Relaxed structures from a DFT study of interstitial O near the interface of amorphous HfO2 on amorphous In3GaZn2O8

They can include metastable forms and reference structures, such as a clean host or a free molecule. Learned potentials proposed many of the starting structures, and made any amorphous part.

A periodic cell (Ga10Hf40In30O161Zn20), relaxed in r2SCAN:
261
Lattice="11 0 0 0 11 0 0 0 26.6804" pbc="T T T"
O 4.348 5.747 0.333
In 1.721 9.253 0.265
O 5.067 0.012 0.513
Ga 0.838 4.088 0.738
O 3.472 8.265 0.728
O 10.507 5.398 0.917
In 9.628 1.839 0.954
Zn 5.077 1.879 1.078
O 0.396 7.794 1.133
O 7.007 5.298 1.429
Zn 6.903 7.386 1.416
O 7.409 9.664 1.48
O 8.848 7.345 1.594
In 9.609 9.389 1.798
O 0.584 2.616 1.91
O 0.696 10.221 1.903
In 1.883 0.958 1.977
O 1.942 5.057 1.976
In 4.87 9.508 1.958
In 3.658 6.511 2.115
Zn 7.219 0.424 2.285
In 8.883 5.264 2.347
O 3.573 2.164 2.408
Ga 0.729 6.457 2.406
O 9.23 0.407 2.48
O 6.423 2.275 2.52
Zn 5.925 4.12 2.457
O 9.14 3.197 2.764
O 5.389 7.61 2.759
O 3.13 10.413 2.926
Zn 3.027 3.802 3.283
O 2.112 7.342 3.295
O 4.601 5.022 3.469
O 5.787 10.711 3.544
O 10.508 5.92 3.67
In 1.535 9.254 3.698
Zn 4.248 0.865 3.818
O 10.262 9.086 3.894
Zn 7.748 2.441 3.981
In 10.995 3.385 3.982
O 7.889 5.619 4.245
O 0.684 1.273 4.255
In 9.94 0.125 4.513
In 5.777 6.583 4.663
In 9.243 7.372 4.681
O 1.861 3.942 4.781
O 7.29 8.102 4.87
O 8.007 0.698 4.957
In 6.647 9.95 5.324
O 3.491 1.339 5.473
O 9.789 3.655 5.636
O 7.052 3.099 5.694
O 3.839 6.911 5.666
O 1.851 9.307 5.755
Ga 8.086 4.654 5.867
In 1.538 1.141 6.214
In 2.619 5.257 6.209
O 4.75 9.704 6.325
O 6.324 5.527 6.373
O 10.662 0.021 6.513
Ga 3.357 8.467 6.513
O 9.906 7.911 6.571
Ga 4.256 0.409 6.881
Zn 5.497 3.595 6.873
In 7.631 1.43 6.984
Zn 0.322 9.155 6.974
O 7.471 10.35 7.212
O 5.563 1.565 7.396
O 1.005 5.534 7.439
O 3.825 4.235 7.505
O 8.823 5.292 7.469
In 10.589 3.969 7.656
O 2.738 0.289 7.89
O 0.857 2.243 7.9
Ga 9.165 7.025 7.965
O 9.102 2.323 8.09
Zn 6.362 6.074 8.184
O 2.843 8.093 8.251
In 10.329 0.563 8.553
O 6.338 4.084 8.792
O 7.561 7.539 8.775
Zn 1.466 6.723 8.936
O 0.494 9.741 8.861
In 7.038 9.63 9.088
Zn 2.15 1.933 9.323
O 10.428 6.996 9.316
Zn 5.417 1.283 9.4
In 2.644 9.789 9.513
In 4.332 4.45 9.567
O 5.012 10.348 9.596
O 7.288 1.237 9.666
In 8.025 3.385 9.745
O 9.052 10.011 9.742
O 10.07 4.243 9.804
O 5.292 6.441 9.824
O 4.001 2.419 9.862
O 2.654 5.661 10.178
Ga 10.518 8.779 10.27
O 10.441 1.151 10.521
O 2.313 0.443 10.726
O 1.361 8.014 10.703
Ga 9.815 5.877 10.837
O 1.667 2.965 11.098
In 7.013 7.055 11.068
In 3.759 7.205 11.078
In 8.499 0.579 11.204
O 8.008 5.247 11.161
O 6.71 9.112 11.214
O 9.214 7.633 11.374
In 10.631 2.99 11.539
O 3.573 9.164 11.592
Ga 5.177 10.125 11.574
Zn 0.773 0.336 11.842
O 8.514 2.695 11.761
In 3.554 1.925 11.909
O 4.081 4.086 11.999
In 2.045 4.806 12.026
O 10.808 9.648 12.109
O 5.448 0.898 12.227
O 10.87 5.135 12.254
O 5.359 6.75 12.514
In 1.343 8.306 12.777
Zn 8.016 4.204 12.911
In 8.998 8.836 13.078
O 8.131 10.794 13.061
O 10.835 1.506 13.158
Ga 4.962 5.088 13.236
O 2.636 6.6 13.152
O 2.628 0.961 13.543
O 5.232 9.87 13.687
O 1.515 3.82 13.827
O 6.33 4.008 13.763
O 10.843 7.184 13.883
O 7.612 7.586 13.908
Zn 5.794 8.014 13.998
Hf 6.333 0.481 14.228
Zn 3.394 10.329 14.339
Zn 9.725 0.549 14.443
O 8.996 4.779 14.448
Hf 0.023 5.106 14.495
Hf 1.23 1.98 14.695
O 10.254 8.264 14.728
O 2.165 8.784 14.666
O 4.335 5.325 14.988
O 5.144 1.929 15.105
Hf 3.069 6.962 15.328
O 8.098 0.538 15.377
O 10.666 3.142 15.44
Zn 8.424 6.77 15.435
O 0.395 0.138 15.471
O 4.812 7.993 15.669
Hf 5.789 3.911 15.76
O 1.538 5.739 15.886
O 5.87 10.78 16.174
O 2.453 2.352 16.261
O 10.036 5.917 16.315
O 3.061 10.708 16.273
O 7.425 2.797 16.39
O 7.035 5.395 16.381
Hf 9.11 3.969 16.519
Hf 1.275 9.721 16.636
Hf 4.299 1.194 16.865
O 7.621 7.942 16.999
O 2.413 7.823 17.228
Hf 5.792 8.941 17.176
Hf 7.777 0.922 17.312
O 4.637 3.419 17.338
O 10.782 8.287 17.465
O 0.124 4.136 17.725
Hf 0.634 6.404 17.663
O 9.451 10.68 17.665
Hf 2.005 3.344 17.922
O 9.292 2.116 18.129
O 5.932 1.283 18.319
O 8.589 4.677 18.319
Hf 7.036 6.06 18.325
Hf 9.01 8.797 18.343
O 5.28 7.406 18.409
O 4.467 9.926 18.5
O 7.197 10.023 18.514
O 1.274 10.644 18.45
O 3.361 1.904 18.687
O 2.204 5.197 18.756
O 0.915 2.109 19.13
Hf 10.489 0.557 19.204
O 5.946 4.848 19.328
Hf 5.227 3.021 19.43
Hf 3.593 8.175 19.391
Hf 10.049 3.683 19.466
O 10.674 5.911 19.545
O 8.303 7.199 19.493
O 1.502 7.738 19.769
O 9.989 9.491 20.008
Hf 5.888 10.713 20.023
Hf 2.491 0.688 20.086
O 6.833 2.471 20.481
O 4.512 1.052 20.729
O 9.81 1.927 20.669
Hf 1.523 5.792 20.652
O 3.632 6.606 20.676
O 2.711 9.728 20.743
O 8.747 4.508 20.803
O 5.065 9.043 20.889
O 0.625 0.187 20.996
O 0.496 3.979 21.04
O 4.287 3.701 21.143
Hf 9.284 6.373 21.149
Hf 0.692 9.084 21.197
O 7.307 10.678 21.387
O 2.287 1.922 21.722
O 0.091 6.995 21.91
Hf 7.464 3.494 21.994
Hf 0.298 2.134 22.073
O 8.011 7.641 22.093
Hf 4.396 5.503 22.222
O 6.41 5.222 22.384
O 2.256 5.647 22.546
Hf 4.141 2.154 22.647
Hf 3.9 9.14 22.591
Hf 8.2 9.551 22.663
O 1.959 8.575 22.829
O 10.214 9.415 22.803
O 4.198 0.034 23.115
O 8.857 5.417 23.12
O 6.182 2.361 23.252
O 8.897 2.623 23.258
O 4.809 7.383 23.281
O 4.031 4.057 23.627
O 0.598 0.674 23.723
O 0.436 3.248 23.804
Hf 7.252 6.614 23.811
Hf 1.341 6.877 23.833
O 7.271 8.677 24.268
O 8.615 10.941 24.254
Hf 9.734 4.205 24.525
O 3.209 1.836 24.555
Hf 7.522 1.716 24.679
Hf 10.502 10.255 24.697
O 6.132 0.203 24.926
O 10.925 5.911 24.917
O 3.737 9.205 24.862
O 5.749 5.795 24.998
O 2.8 6.311 25.057
O 0.577 8.507 25.245
Hf 4.125 0.124 25.26
Hf 1.175 1.899 25.264
O 8.051 3.525 25.478
O 8.375 6.311 25.523
Hf 3.869 4.32 25.598
Hf 4.481 7.388 25.596
Hf 7.277 9.905 26.084
O 10.844 0.577 26.203
O 10.602 3.133 26.195
O 9.285 9.165 26.227
O 5.304 3.149 26.347
O 2.175 3.513 26.279
Zn 6.772 4.702 26.299
Hf 10.021 7.117 26.361
O 2.384 0.314 26.509
O 7.928 0.979 26.643
O 6.039 8.297 26.559

A periodic cell (Ga10Hf40In30O161Zn20), relaxed in r2SCAN:
261
Lattice="11 0 0 0 11 0 0 0 26.6804" pbc="T T T"
O 4.348 5.726 0.337
In 1.723 9.243 0.266
O 5.064 -0.001 0.511
Ga 0.839 4.081 0.742
O 3.471 8.25 0.732
O 10.507 5.391 0.913
In 9.619 1.835 0.951
Zn 5.07 1.868 1.075
O 0.397 7.784 1.132
O 7.001 5.293 1.433
Zn 6.903 7.381 1.422
O 7.409 9.649 1.481
O 8.849 7.337 1.582
In 9.61 9.384 1.791
O 0.584 2.612 1.913
O 0.7 10.21 1.903
In 1.877 0.952 1.988
O 1.941 5.052 1.978
In 4.867 9.501 1.959
In 3.657 6.5 2.115
Zn 7.219 0.415 2.275
In 8.883 5.263 2.34
O 3.57 2.158 2.405
Ga 0.73 6.452 2.407
O 9.232 0.401 2.473
O 6.421 2.272 2.504
Zn 5.92 4.117 2.466
O 9.142 3.196 2.754
O 5.387 7.604 2.76
O 3.131 10.407 2.927
Zn 3.027 3.792 3.287
O 2.111 7.333 3.302
O 4.596 5.018 3.476
O 5.787 10.708 3.539
O 10.508 5.916 3.668
In 1.538 9.246 3.699
Zn 4.249 0.86 3.816
O 10.264 9.084 3.883
Zn 7.749 2.442 3.955
In 10.994 3.385 3.977
O 0.691 1.271 4.245
O 7.891 5.633 4.231
In 9.948 0.12 4.506
In 5.775 6.593 4.661
In 9.245 7.377 4.676
O 1.854 3.949 4.778
O 8.011 0.698 4.929
O 7.292 8.107 4.876
In 6.647 9.955 5.324
O 3.491 1.358 5.463
O 9.79 3.655 5.632
O 7.055 3.115 5.66
O 3.841 6.939 5.656
Ga 8.093 4.665 5.847
O 1.857 9.33 5.752
In 1.538 1.155 6.21
In 2.604 5.293 6.183
O 4.753 9.726 6.325
O 6.329 5.531 6.36
O 10.657 0.044 6.512
Ga 3.361 8.489 6.518
O 9.921 7.953 6.551
Ga 4.258 0.433 6.873
In 7.656 1.45 6.932
Zn 5.505 3.613 6.857
Zn 0.34 9.185 6.986
O 7.481 10.375 7.203
O 5.587 1.583 7.359
O 8.836 5.336 7.43
O 3.835 4.285 7.463
O 1.017 5.552 7.451
In 10.585 3.994 7.653
O 2.741 0.315 7.885
O 0.852 2.269 7.885
Ga 9.173 7.067 7.938
O 9.086 2.34 8.08
Zn 6.39 6.088 8.166
O 2.84 8.114 8.25
In 10.32 0.59 8.556
O 7.564 7.574 8.745
O 6.348 4.109 8.787
O 0.522 9.783 8.864
Zn 1.483 6.735 8.962
In 7.058 9.691 9.093
Zn 5.458 1.308 9.344
Zn 2.13 1.961 9.31
O 10.439 7.036 9.286
In 4.312 4.528 9.513
In 2.666 9.814 9.52
O 5.003 10.392 9.585
O 7.308 1.215 9.716
O 4.024 2.481 9.731
O 9.078 10.043 9.732
In 8.024 3.371 9.751
O 10.048 4.256 9.781
O 5.282 6.48 9.806
O 2.64 5.672 10.233
Ga 10.538 8.81 10.26
O 10.473 1.201 10.513
O 2.381 0.501 10.733
O 1.357 8.045 10.718
Ga 9.813 5.913 10.777
In 7.024 7.08 10.99
O 1.683 3.007 11.103
In 3.762 7.194 11.121
O 8.009 5.266 11.167
O 6.701 9.123 11.179
In 8.564 0.572 11.261
O 9.179 7.666 11.328
In 10.644 3.04 11.569
O 3.579 9.161 11.577
Ga 5.179 10.128 11.559
In 3.7 1.997 11.734
Zn 0.817 0.374 11.842
O 8.528 2.701 11.761
O 4.119 4.148 11.983
In 2.047 4.774 12.134
O 10.82 9.7 12.08
O 5.473 0.883 12.232
O 10.877 5.243 12.171
O 5.426 6.769 12.538
In 1.344 8.341 12.803
Zn 8.055 4.206 12.899
O 10.829 1.51 13.134
In 9.148 8.792 13.103
O 8.159 10.747 13.1
Ga 5.021 5.1 13.242
O 2.607 6.59 13.199
O 2.941 1.75 13.633
O 2.312 0.408 13.655
O 5.264 9.82 13.653
O 6.398 4.059 13.802
O 10.712 7.49 13.871
O 1.169 3.924 13.96
Zn 5.895 8.006 14.011
O 7.747 7.712 14.097
Hf 6.352 0.428 14.243
O 9.161 4.624 14.427
Hf 10.957 5.568 14.384
Zn 3.55 10.075 14.54
Zn 9.697 0.706 14.611
Hf 1.121 1.971 14.717
O 2.166 8.693 14.749
O 4.317 5.276 14.973
O 5.237 1.924 15.146
Hf 3.114 6.93 15.375
O 8.025 0.461 15.452
O 0.338 10.914 15.457
O 10.377 2.442 15.646
Zn 8.296 6.709 15.585
O 4.848 7.998 15.662
Hf 5.803 3.89 15.786
O 1.473 5.87 15.862
O 5.759 10.71 16.149
O 2.394 2.322 16.277
O 9.996 5.952 16.28
O 3.057 10.696 16.338
O 7.468 2.828 16.429
Hf 9.237 3.881 16.446
O 6.929 5.458 16.386
Hf 1.286 9.725 16.687
Hf 4.297 1.199 16.856
O 7.624 7.937 17.064
Hf 5.798 8.928 17.222
O 4.604 3.41 17.344
O 2.488 7.784 17.332
Hf 7.782 0.947 17.369
O 10.774 8.279 17.403
O 0.119 4.098 17.616
Hf 0.634 6.406 17.685
O 9.451 10.684 17.71
Hf 2.001 3.303 17.94
O 8.61 4.655 18.24
O 5.913 1.269 18.305
O 9.236 2.083 18.276
Hf 7.058 6.016 18.357
O 5.274 7.367 18.419
Hf 9.016 8.805 18.361
O 4.474 9.883 18.547
O 7.193 10.024 18.527
O 1.259 10.655 18.502
O 3.348 1.869 18.697
O 2.167 5.176 18.745
O 0.881 2.125 19.157
Hf 10.468 0.554 19.265
O 5.954 4.807 19.344
Hf 3.558 8.127 19.345
Hf 5.215 2.99 19.444
Hf 10.036 3.677 19.455
O 10.66 5.866 19.525
O 8.317 7.186 19.51
O 1.454 7.708 19.758
O 9.987 9.47 20.03
Hf 2.487 0.653 20.103
Hf 5.887 10.687 20.058
O 6.814 2.43 20.496
O 4.507 1.03 20.739
O 9.808 1.937 20.734
Hf 1.51 5.771 20.663
O 3.606 6.583 20.667
O 2.711 9.685 20.739
O 8.702 4.499 20.754
O 5.097 9.038 20.941
O 0.626 0.169 21.032
O 4.269 3.682 21.141
O 0.474 3.987 21.057
Hf 9.279 6.347 21.158
Hf 0.689 9.061 21.211
O 7.343 10.67 21.385
O 2.289 1.914 21.724
O 0.087 6.971 21.906
Hf 7.472 3.466 21.994
Hf 0.308 2.135 22.096
O 8.016 7.617 22.104
Hf 4.39 5.487 22.213
O 6.404 5.194 22.385
O 2.253 5.628 22.552
Hf 3.901 9.119 22.593
Hf 4.138 2.14 22.654
Hf 8.198 9.531 22.673
O 1.953 8.553 22.834
O 10.212 9.392 22.817
O 4.18 0.02 23.119
O 8.85 5.374 23.1
O 6.177 2.35 23.256
O 8.882 2.611 23.287
O 4.794 7.352 23.286
O 4.03 4.048 23.625
O 0.598 0.666 23.738
O 0.43 3.243 23.823
Hf 7.248 6.587 23.81
Hf 1.345 6.859 23.841
O 7.259 8.651 24.273
O 8.607 10.923 24.263
Hf 9.72 4.198 24.545
O 3.207 1.83 24.561
Hf 7.511 1.706 24.691
Hf 10.498 10.244 24.704
O 6.124 0.184 24.923
O 10.923 5.9 24.915
O 3.737 9.187 24.867
O 5.751 5.778 25.005
O 2.796 6.293 25.07
O 0.576 8.496 25.25
Hf 4.118 0.11 25.261
Hf 1.171 1.887 25.279
O 8.05 3.504 25.511
O 8.39 6.274 25.506
Hf 3.867 4.302 25.597
Hf 4.481 7.369 25.598
Hf 7.27 9.889 26.083
O 10.836 0.566 26.214
O 10.602 3.123 26.204
O 9.28 9.148 26.224
O 5.305 3.126 26.334
O 2.175 3.5 26.287
Zn 6.762 4.684 26.311
Hf 10.023 7.108 26.359
O 2.379 0.304 26.51
O 6.035 8.282 26.565
O 7.917 0.958 26.651

A periodic cell (Ga10Hf40In30O161Zn20), relaxed in r2SCAN:
261
Lattice="11 0 0 0 11 0 0 0 26.6804" pbc="T T T"
O 4.366 5.713 0.33
In 1.733 9.246 0.28
O 5.059 -0.001 0.528
O 3.482 8.245 0.73
Ga 0.849 4.076 0.751
O 10.52 5.387 0.919
In 9.623 1.832 0.953
Zn 5.042 1.873 1.071
O 0.412 7.776 1.135
O 6.995 5.299 1.433
Zn 6.914 7.394 1.432
O 7.428 9.625 1.472
O 8.864 7.331 1.6
In 9.627 9.383 1.796
O 0.579 2.618 1.927
O 0.715 10.192 1.931
In 1.858 0.946 2.044
O 1.944 5.035 2.006
In 4.854 9.496 1.967
In 3.66 6.487 2.098
Zn 7.216 0.412 2.211
In 8.879 5.254 2.324
O 3.556 2.157 2.41
Ga 0.735 6.447 2.412
O 9.234 0.397 2.477
O 6.397 2.262 2.504
Zn 5.919 4.114 2.46
O 9.123 3.189 2.748
O 5.382 7.598 2.762
O 3.135 10.399 2.969
Zn 3.019 3.784 3.317
O 2.126 7.315 3.307
O 4.586 5.009 3.476
O 5.808 10.701 3.525
O 10.516 5.887 3.671
In 1.561 9.222 3.747
Zn 4.287 0.871 3.799
Zn 7.738 2.398 3.943
O 10.279 9.08 3.894
In 10.973 3.414 3.961
O 0.701 1.286 4.224
O 7.884 5.632 4.211
In 9.962 0.127 4.505
In 5.759 6.582 4.653
In 9.235 7.369 4.654
O 1.848 3.874 4.837
O 8.024 0.685 4.945
O 7.275 8.088 4.893
In 6.65 9.949 5.316
O 3.521 1.387 5.438
O 7.032 3.086 5.638
O 9.774 3.664 5.624
O 3.853 6.902 5.728
Ga 8.06 4.644 5.813
O 1.866 9.19 5.809
In 1.553 1.346 6.184
In 2.601 5.263 6.211
O 6.285 5.474 6.325
O 4.742 9.725 6.329
O 10.712 0.106 6.496
O 9.875 8.001 6.521
Ga 3.395 8.453 6.59
Zn 5.465 3.585 6.829
Ga 4.246 0.438 6.854
In 7.615 1.449 6.947
Zn 0.3 9.224 6.95
O 7.456 10.378 7.199
O 5.552 1.585 7.395
O 8.78 5.379 7.383
O 0.978 5.591 7.418
O 3.787 4.203 7.491
In 10.525 4.039 7.646
O 2.701 0.384 7.824
O 0.842 2.356 7.899
Ga 9.087 7.126 7.888
O 9.06 2.36 8.062
Zn 6.432 6.042 8.124
O 2.974 8.117 8.397
In 10.32 0.632 8.529
O 7.493 7.61 8.704
O 6.335 4.066 8.756
O 0.499 9.79 8.839
Zn 1.356 6.701 8.957
In 7.005 9.712 9.087
O 10.336 7.065 9.239
Zn 5.402 1.339 9.404
Zn 2.08 2.08 9.367
In 2.615 9.971 9.444
In 4.332 4.458 9.535
O 4.935 10.418 9.561
O 7.268 1.224 9.696
O 5.329 6.398 9.738
O 9.04 10.081 9.693
In 7.998 3.374 9.751
O 9.994 4.298 9.76
O 3.975 2.463 9.878
O 2.658 5.658 10.161
Ga 10.459 8.831 10.204
O 10.424 1.274 10.475
In 3.732 7.39 10.565
O 1.273 7.927 10.625
O 2.271 0.55 10.724
Ga 9.741 5.956 10.758
O 1.633 3.058 11.134
In 6.942 7.092 11.056
O 6.589 9.129 11.147
In 8.54 0.617 11.228
O 7.951 5.295 11.158
O 9.098 7.709 11.289
O 3.472 9.175 11.48
In 10.597 3.113 11.586
Ga 5.083 10.159 11.56
Zn 0.723 0.411 11.827
O 8.481 2.741 11.763
In 3.537 1.989 11.927
O 10.79 9.7 11.992
O 4.023 4.117 12.085
In 2.022 4.879 12.067
O 10.845 5.304 12.122
O 5.392 0.922 12.218
O 5.21 6.819 12.467
In 1.26 8.251 12.653
Zn 8.066 4.275 12.911
O 8.089 10.771 13.04
O 10.758 1.553 13.091
In 9.067 8.831 13.067
Ga 4.975 5.151 13.234
O 2.121 6.456 13.495
O 2.559 1.108 13.554
O 5.142 9.885 13.622
O 6.386 4.13 13.776
O 10.602 7.586 13.845
O 1.131 3.925 13.886
Zn 5.729 8.051 13.949
O 7.609 7.719 13.988
Hf 6.314 0.422 14.22
O 2.519 8.867 14.257
O 9.211 4.76 14.383
Hf 0.085 5.698 14.393
Zn 3.393 10.596 14.412
Zn 9.621 0.822 14.546
Hf 1.093 2.092 14.671
O 4.323 5.286 14.997
O 5.176 1.929 15.08
O 0.353 0.07 15.254
O 8.016 0.378 15.436
O 1.671 8.494 15.394
Zn 8.305 6.727 15.454
Hf 3.113 6.906 15.49
O 10.299 2.477 15.62
O 4.87 7.959 15.701
Hf 5.817 3.884 15.758
O 1.534 5.704 15.987
O 5.696 10.711 16.108
O 2.383 2.369 16.218
O 10.055 6.025 16.266
O 2.912 10.75 16.328
O 7.494 2.807 16.375
Hf 9.233 3.985 16.384
O 7.019 5.426 16.351
Hf 0.987 10.009 16.74
Hf 4.275 1.184 16.846
O 7.706 7.95 17.004
Hf 5.859 8.922 17.174
Hf 7.83 0.955 17.342
O 4.635 3.36 17.312
O 2.716 7.417 17.525
O 10.897 8.278 17.453
O 0.082 4.061 17.61
O 9.725 10.645 17.598
Hf 0.714 6.381 17.738
Hf 1.955 3.272 17.933
O 8.637 4.617 18.224
O 5.942 1.262 18.273
Hf 7.114 6.018 18.326
Hf 9.085 8.796 18.32
O 9.194 1.985 18.389
O 5.43 7.396 18.455
O 4.551 9.855 18.519
O 7.33 10.087 18.46
O 1.277 10.732 18.607
O 3.329 1.843 18.679
O 2.161 5.043 18.851
O 0.839 2.153 19.211
O 5.985 4.788 19.268
Hf 3.625 8.072 19.317
Hf 10.451 0.535 19.369
Hf 5.23 2.987 19.418
Hf 10.044 3.654 19.464
O 10.689 5.83 19.54
O 8.399 7.186 19.467
O 1.479 7.675 19.791
O 10.001 9.481 20.033
Hf 5.94 10.708 20.027
Hf 2.507 0.651 20.14
O 6.818 2.413 20.487
O 4.537 1.016 20.727
O 8.685 4.505 20.73
Hf 1.529 5.74 20.699
O 3.659 6.556 20.658
O 2.753 9.67 20.729
O 9.8 1.942 20.814
O 5.174 9.083 20.968
O 0.652 0.164 21.097
O 4.315 3.676 21.137
O 0.434 4 21.129
Hf 9.311 6.332 21.153
Hf 0.729 9.042 21.219
O 7.422 10.677 21.334
O 2.313 1.938 21.741
O 0.106 6.967 21.929
Hf 7.507 3.435 21.983
Hf 0.33 2.149 22.134
O 8.037 7.606 22.081
Hf 4.428 5.478 22.215
O 6.439 5.17 22.383
O 2.293 5.63 22.571
Hf 3.94 9.126 22.577
Hf 4.165 2.14 22.658
Hf 8.222 9.523 22.651
O 1.983 8.551 22.834
O 10.227 9.384 22.823
O 4.189 0.027 23.123
O 8.884 5.366 23.098
O 6.205 2.336 23.26
O 8.899 2.61 23.322
O 4.821 7.347 23.28
O 4.057 4.037 23.624
O 0.62 0.662 23.769
Hf 7.277 6.573 23.797
Hf 1.366 6.863 23.848
O 0.453 3.242 23.862
O 7.287 8.636 24.259
O 8.613 10.914 24.266
O 3.23 1.835 24.579
Hf 9.732 4.197 24.564
Hf 7.522 1.702 24.709
Hf 10.508 10.24 24.707
O 6.134 0.173 24.935
O 10.949 5.899 24.925
O 3.764 9.181 24.861
O 5.775 5.774 24.994
O 2.815 6.285 25.076
Hf 4.128 0.104 25.268
Hf 1.189 1.874 25.311
O 0.596 8.496 25.255
O 8.071 3.491 25.548
O 8.416 6.253 25.503
Hf 3.875 4.289 25.593
Hf 4.501 7.362 25.582
Hf 7.289 9.865 26.068
O 10.839 0.551 26.235
O 10.617 3.114 26.221
O 9.297 9.133 26.224
O 5.321 3.12 26.331
O 2.191 3.497 26.307
Zn 6.769 4.683 26.31
Hf 10.043 7.103 26.358
O 2.387 0.298 26.522
O 6.051 8.27 26.556
O 7.919 0.939 26.671
